Relaxed structures: P63/mmc MnTe(0001) on Pnma BaCu2S2(100)

6 cells of MnTe(0001) on 2 of BaCu2S2(100), with [2-1-10] along [010]; the film is strained by −2.7% and −3.4% in the plane and +2.3% along its normal. The learned potential PET-MAD placed the film on the substrate, for up to three pairs of terminations. DFT then relaxed up to 6 Å on each side of the interface, with the rest of the substrate held and the rest of the film rigid, and the same atoms of each slab alone.

The interface (20 Ba, 40 Cu, 42 Mn, 40 S and 42 Te atoms), relaxed in r2SCAN+rVV10:
184
Lattice="4.003 0 0 0 20.6406 0 0 0 61.44" pbc="T T F"
Cu 3 0.571 6.889
Cu 3 10.891 6.889
S 1 1.627 7.119
S 1 11.947 7.119
Cu 2.996 6.444 7.296
Cu 2.996 16.764 7.296
S 3.004 8.588 7.491
S 3.004 18.908 7.491
Cu 1.001 3.749 7.905
Cu 1.001 14.069 7.905
Cu 1.001 9.752 8.064
Cu 1.001 20.072 8.064
S 3.003 4.676 8.556
S 3.003 14.996 8.556
Ba 0.996 6.991 9.626
Ba 0.996 17.311 9.626
Ba 3.001 1.757 9.743
Ba 3.001 12.077 9.743
S 1 9.885 10.523
S 1 20.205 10.523
Cu 3.001 4.66 11.183
Cu 3.001 14.981 11.183
Cu 3.001 9.134 11.418
Cu 3.001 19.454 11.418
S 1.001 3.432 11.74
S 1.001 13.752 11.74
S 3.002 6.888 12.096
S 3.002 17.209 12.096
Cu 1.001 1.164 12.431
Cu 1.001 11.484 12.431
Cu 1.001 5.613 12.672
Cu 1.001 15.933 12.672
S 3.002 0.418 13.363
S 3.002 10.738 13.363
Ba 1.001 8.495 14.125
Ba 1.001 18.815 14.125
Ba 3.002 3.335 14.306
Ba 3.002 13.655 14.306
S 1.001 5.578 15.068
S 1.001 15.898 15.068
Cu 3.002 0.453 15.759
Cu 3.002 10.773 15.759
Cu 3.002 6.324 16
Cu 3.002 16.644 16
S 1.001 1.728 16.334
S 1.001 12.049 16.334
S 3.002 8.592 16.691
S 3.002 18.912 16.691
Cu 1.001 3.996 17.025
Cu 1.001 14.317 17.025
Cu 1.001 9.867 17.266
Cu 1.001 20.188 17.266
S 3.002 4.742 17.957
S 3.002 15.063 17.957
Ba 1.001 6.986 18.72
Ba 1.001 17.306 18.72
Ba 3.002 1.825 18.9
Ba 3.002 12.146 18.9
S 1.001 9.902 19.662
S 1.001 20.223 19.662
Cu 3.002 4.707 20.353
Cu 3.002 15.028 20.353
Cu 3.002 9.156 20.595
Cu 3.002 19.477 20.595
S 1.001 3.432 20.929
S 1.001 13.752 20.929
S 3.002 6.888 21.285
S 3.002 17.209 21.285
Cu 1.001 1.164 21.619
Cu 1.001 11.484 21.619
Cu 1.001 5.613 21.86
Cu 1.001 15.933 21.86
S 3.002 0.418 22.552
S 3.002 10.738 22.552
Ba 1 8.505 23.312
Ba 1.001 18.798 23.31
Ba 3.002 13.64 23.519
Ba 3.003 3.331 23.56
S 1.001 5.596 24.184
S 1.001 15.896 24.205
Cu 3.003 0.371 24.93
Cu 3 10.761 25.009
Cu 3.002 6.289 25.115
Cu 3.002 16.604 25.203
S 1.002 1.5 25.578
S 1 11.966 25.597
S 3.001 8.555 25.893
S 3.004 18.815 25.976
Cu 1 14.191 26.242
Cu 1.002 3.676 26.363
Cu 1.004 19.968 26.517
Cu 0.997 9.805 26.578
S 3.003 4.542 26.928
S 3.002 15.016 27.009
Ba 1.001 6.786 27.692
Ba 1 17.092 27.954
Ba 3.005 1.556 28.11
Ba 3 12.188 28.255
S 0.999 10.007 28.924
S 1.004 19.969 29.069
Te 1.003 3.036 30.526
Te 3.001 6.88 30.515
Te 1 14.44 30.567
Mn 1 8.814 30.916
Mn 1.005 0.112 31.264
Mn 1.003 5.6 32.249
Mn 3.002 15.552 32.277
Mn 3.005 2.436 32.381
Mn 1.002 12.456 32.438
Te 3.006 20.426 33.261
Te 1.003 9.975 33.487
Te 1.002 16.986 33.737
Te 1.003 3.234 34.136
Te 3.005 6.556 34.055
Te 3.003 13.427 34.051
Mn 3.004 8.973 35.337
Mn 1.003 19.229 35.416
Mn 3.004 15.852 35.502
Mn 3.005 1.955 35.57
Mn 1.002 12.249 35.617
Mn 1.004 5.5 35.667
Te 1.003 0.857 37.213
Te 3.004 4.297 37.213
Te 1.003 7.737 37.213
Te 3.004 11.177 37.213
Te 1.003 14.617 37.213
Te 3.004 18.057 37.213
Mn 3.004 1.996 38.896
Mn 1.002 5.436 38.896
Mn 3.004 8.877 38.896
Mn 1.002 12.317 38.896
Mn 3.004 15.757 38.896
Mn 1.002 19.197 38.896
Te 1.002 3.139 40.577
Te 3.004 6.579 40.577
Te 1.002 10.019 40.577
Te 3.004 13.459 40.577
Te 1.002 16.899 40.577
Te 3.004 20.339 40.577
Mn 3.004 1.999 42.256
Mn 1.002 5.439 42.256
Mn 3.004 8.879 42.256
Mn 1.002 12.319 42.256
Mn 3.004 15.759 42.256
Mn 1.002 19.2 42.256
Te 1.003 0.857 43.937
Te 3.004 4.297 43.937
Te 1.003 7.737 43.937
Te 3.004 11.177 43.937
Te 1.003 14.617 43.937
Te 3.004 18.057 43.937
Mn 3.004 1.996 45.621
Mn 1.002 5.436 45.621
Mn 3.004 8.877 45.621
Mn 1.002 12.317 45.621
Mn 3.004 15.757 45.621
Mn 1.002 19.197 45.621
Te 1.002 3.139 47.301
Te 3.004 6.579 47.301
Te 1.002 10.019 47.301
Te 3.004 13.459 47.301
Te 1.002 16.899 47.301
Te 3.004 20.339 47.301
Mn 3.005 2.095 49.007
Mn 3.005 8.975 49.007
Mn 3.005 15.855 49.007
Mn 1.004 5.329 49.112
Mn 1.004 12.209 49.112
Mn 1.004 19.089 49.112
Te 1.006 0.846 50.584
Te 1.006 7.726 50.584
Te 1.006 14.607 50.584
Te 3.005 4.281 51.106
Te 3.005 11.162 51.106
Te 3.005 18.042 51.106
Mn 3.009 1.761 52.349
Mn 3.009 8.641 52.349
Mn 3.009 15.522 52.349
Mn 1.007 5.858 52.776
Mn 1.007 12.738 52.776
Mn 1.007 19.618 52.776
Te 3.008 0.024 54.378
Te 3.008 6.905 54.378
Te 3.008 13.785 54.378

The strained slab of P63/mmc MnTe(0001) alone (42 Mn and 42 Te atoms), relaxed in r2SCAN+rVV10:
84
Lattice="4.003 0 0 0 20.6406 0 0 0 38.4" pbc="T T F"
Te 1.01 0.528 7.287
Te 1 7.409 7.287
Te 1.004 14.287 7.287
Mn 3.011 1.593 8.826
Mn 3.002 8.474 8.826
Mn 3.005 15.353 8.826
Mn 1.002 5.658 9.27
Mn 1.003 12.537 9.271
Mn 1.005 19.418 9.271
Te 1.002 3.166 10.454
Te 1.002 10.046 10.455
Te 1.003 16.927 10.454
Te 3.003 6.598 10.957
Te 3.004 13.478 10.958
Te 3.005 20.358 10.957
Mn 3.002 2.128 12.365
Mn 3.002 9.008 12.365
Mn 3.003 15.889 12.364
Mn 1.001 5.364 12.489
Mn 1.002 12.245 12.489
Mn 1.002 19.125 12.489
Te 1 0.869 14.156
Te 3.002 4.309 14.156
Te 1 7.749 14.156
Te 3.002 11.189 14.156
Te 1 14.63 14.156
Te 3.002 18.07 14.156
Mn 3.001 2.009 15.839
Mn 1 5.449 15.839
Mn 3.001 8.889 15.839
Mn 1 12.329 15.839
Mn 3.001 15.769 15.839
Mn 1 19.209 15.839
Te 1 3.151 17.52
Te 3.002 6.592 17.52
Te 1 10.032 17.52
Te 3.002 13.472 17.52
Te 1 16.912 17.52
Te 3.002 20.352 17.52
Mn 3.002 2.012 19.199
Mn 1 5.452 19.199
Mn 3.002 8.892 19.199
Mn 1 12.332 19.199
Mn 3.002 15.772 19.199
Mn 1 19.212 19.199
Te 1 0.869 20.88
Te 3.002 4.309 20.88
Te 1 7.749 20.88
Te 3.002 11.189 20.88
Te 1 14.63 20.88
Te 3.002 18.07 20.88
Mn 3.001 2.009 22.564
Mn 1 5.449 22.564
Mn 3.001 8.889 22.564
Mn 1 12.329 22.564
Mn 3.001 15.769 22.564
Mn 1 19.209 22.564
Te 1 3.151 24.245
Te 3.002 6.592 24.245
Te 1 10.032 24.245
Te 3.002 13.472 24.245
Te 1 16.912 24.245
Te 3.002 20.352 24.245
Mn 3.002 2.107 25.95
Mn 3.002 8.987 25.95
Mn 3.002 15.867 25.95
Mn 1.001 5.341 26.055
Mn 1.001 12.221 26.055
Mn 1.001 19.102 26.055
Te 1.004 0.859 27.528
Te 1.004 7.739 27.528
Te 1.004 14.619 27.528
Te 3.003 4.294 28.049
Te 3.003 11.174 28.049
Te 3.003 18.054 28.049
Mn 3.007 1.774 29.292
Mn 3.007 8.654 29.292
Mn 3.007 15.534 29.292
Mn 1.004 5.871 29.719
Mn 1.004 12.751 29.719
Mn 1.004 19.631 29.719
Te 3.006 0.037 31.321
Te 3.006 6.917 31.321
Te 3.006 13.797 31.321

The interface (20 Ba, 40 Cu, 42 Mn, 40 S and 42 Te atoms), relaxed in r2SCAN+rVV10:
184
Lattice="4.003 0 0 0 20.6406 0 0 0 60.48" pbc="T T F"
S 2.999 4.749 6.524
S 2.999 15.069 6.524
Ba 0.996 6.804 7.221
Ba 0.996 17.125 7.221
Ba 3.003 1.929 7.545
Ba 3.003 12.249 7.545
S 0.999 9.922 8.082
S 0.999 20.242 8.082
Cu 2.989 4.747 8.839
Cu 2.989 15.067 8.839
Cu 3.001 9.119 8.986
Cu 3.001 19.439 8.986
S 1.002 3.42 9.521
S 1.002 13.74 9.521
S 3.002 6.902 9.795
S 3.002 17.222 9.795
Cu 1.001 1.106 10.131
Cu 1.001 11.426 10.131
Cu 0.989 5.642 10.401
Cu 0.989 15.963 10.401
S 3.002 0.397 11.062
S 3.002 10.718 11.062
Ba 1 8.5 11.805
Ba 1 18.82 11.805
Ba 3.002 3.335 12.001
Ba 3.002 13.655 12.001
S 1.001 5.578 12.763
S 1.001 15.898 12.763
Cu 3.002 0.453 13.454
Cu 3.002 10.773 13.454
Cu 3.002 6.324 13.696
Cu 3.002 16.644 13.696
S 1.001 1.728 14.03
S 1.001 12.049 14.03
S 3.002 8.592 14.386
S 3.002 18.912 14.386
Cu 1.001 3.996 14.72
Cu 1.001 14.317 14.72
Cu 1.001 9.867 14.961
Cu 1.001 20.188 14.961
S 3.002 4.742 15.653
S 3.002 15.063 15.653
Ba 1.001 6.986 16.415
Ba 1.001 17.306 16.415
Ba 3.002 1.825 16.595
Ba 3.002 12.146 16.595
S 1.001 9.902 17.358
S 1.001 20.223 17.358
Cu 3.002 4.707 18.049
Cu 3.002 15.028 18.049
Cu 3.002 9.156 18.29
Cu 3.002 19.477 18.29
S 1.001 3.432 18.624
S 1.001 13.752 18.624
S 3.002 6.888 18.98
S 3.002 17.209 18.98
Cu 1.001 1.164 19.314
Cu 1.001 11.484 19.314
Cu 1.001 5.613 19.556
Cu 1.001 15.933 19.556
S 3.002 0.418 20.247
S 3.002 10.738 20.247
Ba 1.001 8.495 21.009
Ba 1.001 18.815 21.009
Ba 3.002 3.335 21.189
Ba 3.002 13.655 21.189
S 1.001 5.578 21.952
S 1.001 15.898 21.952
Cu 3.002 0.453 22.643
Cu 3.002 10.773 22.643
Cu 3.002 6.324 22.884
Cu 3.002 16.644 22.884
S 1.001 1.728 23.218
S 1.001 12.049 23.218
S 3.002 8.592 23.574
S 3.002 18.912 23.574
Cu 1.014 3.987 23.889
Cu 0.993 14.36 23.908
Cu 1.003 9.86 24.147
Cu 0.993 20.099 24.196
S 3.021 4.751 24.723
S 2.991 15.113 24.861
Ba 1.06 6.909 25.614
Ba 2.97 1.804 25.7
Ba 3.02 12.225 25.762
Ba 0.984 17.213 25.811
S 1.066 9.954 26.54
S 0.969 20.114 26.645
Cu 3.068 9.239 27.402
S 0.946 3.362 27.488
Cu 2.952 4.467 27.684
Cu 2.971 14.982 27.68
Cu 2.971 19.421 27.658
S 0.972 13.832 27.872
S 3.231 7.117 28.134
Cu 0.933 1.242 28.263
Cu 0.975 11.408 28.307
S 2.93 17.138 28.635
Cu 1.22 6.372 28.896
Cu 0.914 15.933 29.263
Te 2.934 0.387 29.815
Te 2.98 11.345 29.884
Te 2.684 4.626 30.259
Mn 1 13.502 30.316
Mn 2.892 16.242 30.966
Mn 0.858 20.02 31.542
Mn 2.701 2.389 31.735
Mn 0.685 5.809 31.653
Mn 2.799 9.623 31.874
Te 0.818 17.528 32.72
Te 2.78 14.088 32.757
Te 2.73 7.194 33.077
Te 0.708 3.607 33.303
Te 0.795 10.673 33.335
Te 2.772 0.221 33.432
Mn 2.785 16.312 34.534
Mn 0.781 13.082 34.662
Mn 0.744 6.038 34.852
Mn 2.778 9.464 34.912
Mn 0.77 19.605 34.864
Mn 2.74 2.543 34.959
Te 0.76 1.415 36.511
Te 2.761 4.855 36.511
Te 0.76 8.295 36.511
Te 2.761 11.735 36.511
Te 0.76 15.175 36.511
Te 2.761 18.615 36.511
Mn 2.761 2.554 38.194
Mn 0.759 5.995 38.194
Mn 2.761 9.435 38.194
Mn 0.759 12.875 38.194
Mn 2.761 16.315 38.194
Mn 0.759 19.755 38.194
Te 2.761 0.257 39.875
Te 0.76 3.697 39.875
Te 2.761 7.137 39.875
Te 0.76 10.577 39.875
Te 2.761 14.017 39.875
Te 0.76 17.457 39.875
Mn 2.761 2.557 41.554
Mn 0.76 5.997 41.554
Mn 2.761 9.437 41.554
Mn 0.76 12.877 41.554
Mn 2.761 16.318 41.554
Mn 0.76 19.758 41.554
Te 0.76 1.415 43.235
Te 2.761 4.855 43.235
Te 0.76 8.295 43.235
Te 2.761 11.735 43.235
Te 0.76 15.175 43.235
Te 2.761 18.615 43.235
Mn 2.761 2.554 44.919
Mn 0.759 5.995 44.919
Mn 2.761 9.435 44.919
Mn 0.759 12.875 44.919
Mn 2.761 16.315 44.919
Mn 0.759 19.755 44.919
Te 2.761 0.257 46.599
Te 0.76 3.697 46.599
Te 2.761 7.137 46.599
Te 0.76 10.577 46.599
Te 2.761 14.017 46.599
Te 0.76 17.457 46.599
Mn 0.76 6.093 48.305
Mn 0.76 12.973 48.305
Mn 0.76 19.853 48.305
Mn 2.763 2.447 48.41
Mn 2.763 9.327 48.41
Mn 2.763 16.207 48.41
Te 2.765 4.845 49.882
Te 2.765 11.725 49.882
Te 2.765 18.605 49.882
Te 0.761 1.399 50.404
Te 0.761 8.28 50.404
Te 0.761 15.16 50.404
Mn 0.765 5.759 51.647
Mn 0.765 12.64 51.647
Mn 0.765 19.52 51.647
Mn 2.765 2.976 52.074
Mn 2.765 9.856 52.074
Mn 2.765 16.736 52.074
Te 0.764 4.022 53.676
Te 0.764 10.903 53.676
Te 0.764 17.783 53.676

The interface (20 Ba, 40 Cu, 42 Mn, 40 S and 42 Te atoms), relaxed in r2SCAN+rVV10:
184
Lattice="4.003 0 0 0 20.6406 0 0 0 64" pbc="T T F"
Ba 2.999 3.756 7.496
Ba 2.999 14.076 7.496
S 1 5.883 7.968
S 1 16.203 7.968
Cu 3 6.907 8.347
Cu 3 17.227 8.347
Cu 3.002 0.653 8.905
Cu 3.002 10.974 8.905
S 0.999 1.858 8.975
S 0.999 12.179 8.975
S 3.005 8.803 9.536
S 3.005 19.124 9.536
Cu 0.998 4.135 9.88
Cu 0.998 14.455 9.88
Cu 1.003 9.844 10.121
Cu 1.003 20.164 10.121
S 3.001 4.71 10.835
S 3.001 15.03 10.835
Ba 0.999 7.029 11.417
Ba 0.999 17.35 11.417
Ba 3.001 1.825 11.815
Ba 3.001 12.146 11.815
S 1.001 9.932 12.509
S 1.001 20.252 12.509
Cu 3.002 4.707 13.164
Cu 3.002 15.028 13.164
Cu 3.002 9.156 13.405
Cu 3.002 19.477 13.405
S 1.001 3.432 13.739
S 1.001 13.752 13.739
S 3.002 6.888 14.095
S 3.002 17.209 14.095
Cu 1.001 1.164 14.43
Cu 1.001 11.484 14.43
Cu 1.001 5.613 14.671
Cu 1.001 15.933 14.671
S 3.002 0.418 15.362
S 3.002 10.738 15.362
Ba 1.001 8.495 16.125
Ba 1.001 18.815 16.125
Ba 3.002 3.335 16.305
Ba 3.002 13.655 16.305
S 1.001 5.578 17.067
S 1.001 15.898 17.067
Cu 3.002 0.453 17.758
Cu 3.002 10.773 17.758
Cu 3.002 6.324 18
Cu 3.002 16.644 18
S 1.001 1.728 18.334
S 1.001 12.049 18.334
S 3.002 8.592 18.69
S 3.002 18.912 18.69
Cu 1.001 3.996 19.024
Cu 1.001 14.317 19.024
Cu 1.001 9.867 19.265
Cu 1.001 20.188 19.265
S 3.002 4.742 19.956
S 3.002 15.063 19.956
Ba 1.001 6.986 20.719
Ba 1.001 17.306 20.719
Ba 3.002 1.825 20.899
Ba 3.002 12.146 20.899
S 1.001 9.902 21.661
S 1.001 20.223 21.661
Cu 3.002 4.707 22.352
Cu 3.002 15.028 22.352
Cu 3.002 9.156 22.594
Cu 3.002 19.477 22.594
S 1.001 3.432 22.928
S 1.001 13.752 22.928
S 3.002 6.888 23.284
S 3.002 17.209 23.284
Cu 1.001 1.164 23.618
Cu 1.001 11.484 23.618
Cu 1.001 5.613 23.86
Cu 1.001 15.933 23.86
S 3.003 10.723 24.514
S 3.004 0.417 24.556
Ba 1.003 8.472 25.233
Ba 1.003 18.821 25.24
Ba 3.009 13.646 25.627
Ba 3.008 3.325 25.663
S 1.008 5.627 26.213
S 1.011 15.972 26.179
Cu 3.01 10.736 26.944
Cu 3.011 0.459 27.023
Cu 3.013 16.557 27.162
Cu 3.011 6.184 27.259
S 1.008 11.767 27.471
S 1.009 1.52 27.59
S 3.011 8.445 28.036
Cu 1.01 9.613 28.127
S 3.014 18.774 28.093
Cu 1.011 19.965 28.166
Cu 1.014 13.687 28.607
Cu 1.011 3.453 28.759
S 3.015 14.675 28.833
S 3.013 4.492 29.065
Ba 1.019 16.789 29.671
Ba 1.014 6.663 29.799
Te 3.096 1.866 32.268
Te 3.062 8.612 32.3
Te 3.061 15.915 32.532
Mn 1.094 2.933 33.828
Mn 1.065 9.798 33.883
Mn 1.066 16.938 34.164
Mn 3.089 0.199 34.328
Mn 3.08 13.929 34.346
Mn 3.081 6.984 34.422
Te 3.08 11.397 35.383
Te 3.086 4.505 35.495
Te 3.08 18.388 35.635
Te 1.087 1.121 35.995
Te 1.081 7.991 36.01
Te 1.08 14.843 36.003
Mn 1.085 3.513 37.418
Mn 1.084 10.392 37.425
Mn 3.085 6.73 37.533
Mn 1.082 17.25 37.48
Mn 3.085 13.646 37.558
Mn 3.087 20.564 37.563
Te 3.085 2.268 39.164
Te 1.084 5.708 39.164
Te 3.085 9.148 39.164
Te 1.084 12.588 39.164
Te 3.085 16.028 39.164
Te 1.084 19.468 39.164
Mn 1.083 3.408 40.848
Mn 3.085 6.848 40.848
Mn 1.083 10.288 40.848
Mn 3.085 13.728 40.848
Mn 1.083 17.168 40.848
Mn 3.085 20.608 40.848
Te 1.083 1.11 42.529
Te 3.085 4.55 42.529
Te 1.083 7.99 42.529
Te 3.085 11.43 42.529
Te 1.083 14.87 42.529
Te 3.085 18.311 42.529
Mn 1.083 3.41 44.208
Mn 3.085 6.85 44.208
Mn 1.083 10.29 44.208
Mn 3.085 13.731 44.208
Mn 1.083 17.171 44.208
Mn 3.085 20.611 44.208
Te 3.085 2.268 45.889
Te 1.084 5.708 45.889
Te 3.085 9.148 45.889
Te 1.084 12.588 45.889
Te 3.085 16.028 45.889
Te 1.084 19.468 45.889
Mn 1.083 3.408 47.572
Mn 3.085 6.848 47.572
Mn 1.083 10.288 47.572
Mn 3.085 13.728 47.572
Mn 1.083 17.168 47.572
Mn 3.085 20.608 47.572
Te 1.083 1.11 49.253
Te 3.085 4.55 49.253
Te 1.083 7.99 49.253
Te 3.085 11.43 49.253
Te 1.083 14.87 49.253
Te 3.085 18.311 49.253
Mn 1.084 3.506 50.959
Mn 1.084 10.386 50.959
Mn 1.084 17.266 50.959
Mn 3.086 6.74 51.064
Mn 3.086 13.62 51.064
Mn 3.086 20.5 51.064
Te 3.088 2.257 52.536
Te 3.088 9.138 52.536
Te 3.088 16.018 52.536
Te 1.085 5.692 53.058
Te 1.085 12.573 53.058
Te 1.085 19.453 53.058
Mn 1.088 3.172 54.3
Mn 1.088 10.053 54.3
Mn 1.088 16.933 54.3
Mn 3.089 0.389 54.728
Mn 3.089 7.269 54.728
Mn 3.089 14.149 54.728
Te 1.087 1.436 56.33
Te 1.087 8.316 56.33
Te 1.087 15.196 56.33
